Relaxed structures: P63/mmc Lu(10-10) on I-42d SiO2(110)

4 cells of Lu(10-10) on 3 of SiO2(110), with [1-210] along [1-10]; the film is strained by +0.2% and −1.3% in the plane and +0.5% along its normal. The learned potential PET-MAD placed the film on the substrate, for up to three pairs of terminations. DFT then relaxed up to 6 Å on each side of the interface, with the rest of the substrate held and the rest of the film rigid, and the same atoms of each slab alone.

The interface (Lu32O66Si33), relaxed in r2SCAN+rVV10:
131
Lattice="4.7502 5.0174 0 -10.3247 5.0174 0 0 0 43.2" pbc="T T F"
O 0.726 2.079 6.802
O -4.573 7.096 6.802
O 0.452 7.096 6.802
Si -3.119 2.477 7.658
Si 1.906 2.477 7.658
Si -3.394 7.495 7.658
O -7.555 3.944 7.937
O -2.53 3.944 7.937
O 2.495 3.944 7.937
O -2.291 1.488 8.624
O -7.591 6.505 8.624
O -2.566 6.505 8.624
Si -7.795 4.988 9.147
Si -2.771 4.988 9.147
Si 2.254 4.988 9.147
O -9.3 4.742 9.679
O -4.275 4.742 9.679
O 0.75 4.742 9.679
O -6.785 4.736 10.374
O -1.76 4.736 10.374
O 3.265 4.736 10.374
Si -10.313 5.017 10.901
Si -5.288 5.017 10.901
Si -0.263 5.017 10.901
O 0.188 1.528 11.389
O -5.112 6.546 11.389
O -0.087 6.546 11.389
O -4.975 4.034 12.14
O 0.05 4.034 12.14
O -5.249 9.051 12.14
Si -5.162 2.509 12.631
Si -0.137 2.509 12.631
Si -5.437 7.526 12.631
O -1.65 2.238 13.121
O -6.95 7.255 13.121
O -1.925 7.255 13.121
O -4.162 2.238 13.867
O 0.863 2.238 13.867
O -4.437 7.255 13.867
Si -2.65 2.509 14.358
Si 2.375 2.509 14.358
Si -2.925 7.526 14.358
O -7.487 4.034 14.849
O -2.462 4.034 14.849
O 2.563 4.034 14.849
O -2.325 1.525 15.594
O -7.625 6.543 15.594
O -2.6 6.543 15.594
Si -7.812 5.017 16.085
Si -2.787 5.017 16.085
Si 2.238 5.017 16.085
O -9.325 4.747 16.576
O -4.3 4.747 16.576
O 0.725 4.747 16.576
O -6.812 4.747 17.322
O -1.787 4.747 17.322
O 3.238 4.747 17.322
Si 0 0 17.813
Si -5.3 5.017 17.813
Si -0.275 5.017 17.813
O 0.188 1.525 18.303
O -5.112 6.543 18.303
O -0.087 6.543 18.303
O -4.975 4.034 19.049
O 0.05 4.034 19.049
O -5.249 9.051 19.049
Si -5.162 2.509 19.54
Si -0.137 2.509 19.54
Si -5.437 7.526 19.54
O -1.663 2.208 19.943
O -6.945 7.23 20.054
O -1.921 7.331 20.084
O -4.145 2.23 20.767
O 0.861 2.244 20.789
O -4.449 7.261 20.77
Si -2.616 2.508 21.203
Si -7.943 7.492 21.299
Si -2.962 7.56 21.297
O -2.377 4.051 21.625
O 2.603 4.003 21.781
O -7.623 4.035 21.896
O -2.188 1.544 22.427
O -2.698 6.532 22.5
O -7.619 6.528 22.56
Si -2.842 4.973 22.872
Si 2.243 5.063 22.938
Si -7.871 5.037 23.142
O -4.371 4.576 23.231
O 0.673 5.05 23.319
O -9.389 4.961 23.719
O -1.874 4.777 24.14
O -6.78 4.662 24.328
O 3.095 4.745 24.304
Si -0.317 4.235 24.371
Si -5.134 3.937 24.55
Si -5.618 9.606 25.019
O -4.734 5.052 25.795
O -0.005 5.106 25.876
O -0.443 0.913 26.024
Lu 2.093 5.503 26.313
Lu -4.648 7.082 26.476
Lu -6.964 4.584 26.589
Lu -0.251 2.94 26.688
Lu -1.155 6.324 27.281
Lu -3.695 3.872 27.388
Lu -9.934 4.952 27.809
Lu -7.556 7.541 27.926
Lu -1.718 1.949 29.535
Lu -3.164 8.085 29.462
Lu 0.777 4.435 29.569
Lu -5.605 5.691 29.58
Lu -4.815 2.559 30.444
Lu -2.398 5.032 30.406
Lu -8.815 6.302 30.637
Lu -6.409 8.819 30.679
Lu -0.446 3.174 32.587
Lu -6.795 4.429 32.587
Lu 1.93 5.683 32.587
Lu -4.42 6.938 32.587
Lu -3.616 3.803 33.613
Lu -9.966 5.058 33.613
Lu -1.241 6.312 33.613
Lu -7.591 7.567 33.613
Lu -1.631 1.918 35.477
Lu 0.744 4.427 35.477
Lu -5.606 5.681 35.477
Lu -3.23 8.19 35.477
Lu -4.805 2.546 36.498
Lu -2.43 5.054 36.498
Lu -8.78 6.309 36.498
Lu -6.405 8.817 36.498

The strained slab of P63/mmc Lu(10-10) alone (Lu32), relaxed in r2SCAN+rVV10:
32
Lattice="4.7502 5.0174 0 -10.3247 5.0174 0 0 0 23.04" pbc="T T F"
Lu -0.417 3.203 6.508
Lu -6.768 4.458 6.508
Lu 1.958 5.712 6.508
Lu -4.393 6.967 6.508
Lu -3.593 3.83 7.578
Lu -9.943 5.085 7.578
Lu -1.218 6.339 7.578
Lu -7.568 7.594 7.578
Lu -1.606 1.95 9.42
Lu 0.769 4.458 9.42
Lu -5.581 5.713 9.42
Lu -3.206 8.222 9.42
Lu -4.781 2.578 10.481
Lu -2.405 5.086 10.481
Lu -8.755 6.341 10.481
Lu -6.38 8.849 10.481
Lu -0.421 3.204 12.511
Lu -6.771 4.458 12.511
Lu 1.954 5.713 12.511
Lu -4.395 6.967 12.511
Lu -3.591 3.833 13.536
Lu -9.941 5.087 13.536
Lu -1.216 6.342 13.536
Lu -7.566 7.596 13.536
Lu -1.606 1.947 15.4
Lu 0.769 4.456 15.4
Lu -5.581 5.71 15.4
Lu -3.206 8.219 15.4
Lu -4.78 2.575 16.42
Lu -2.405 5.084 16.42
Lu -8.755 6.338 16.42
Lu -6.38 8.847 16.42
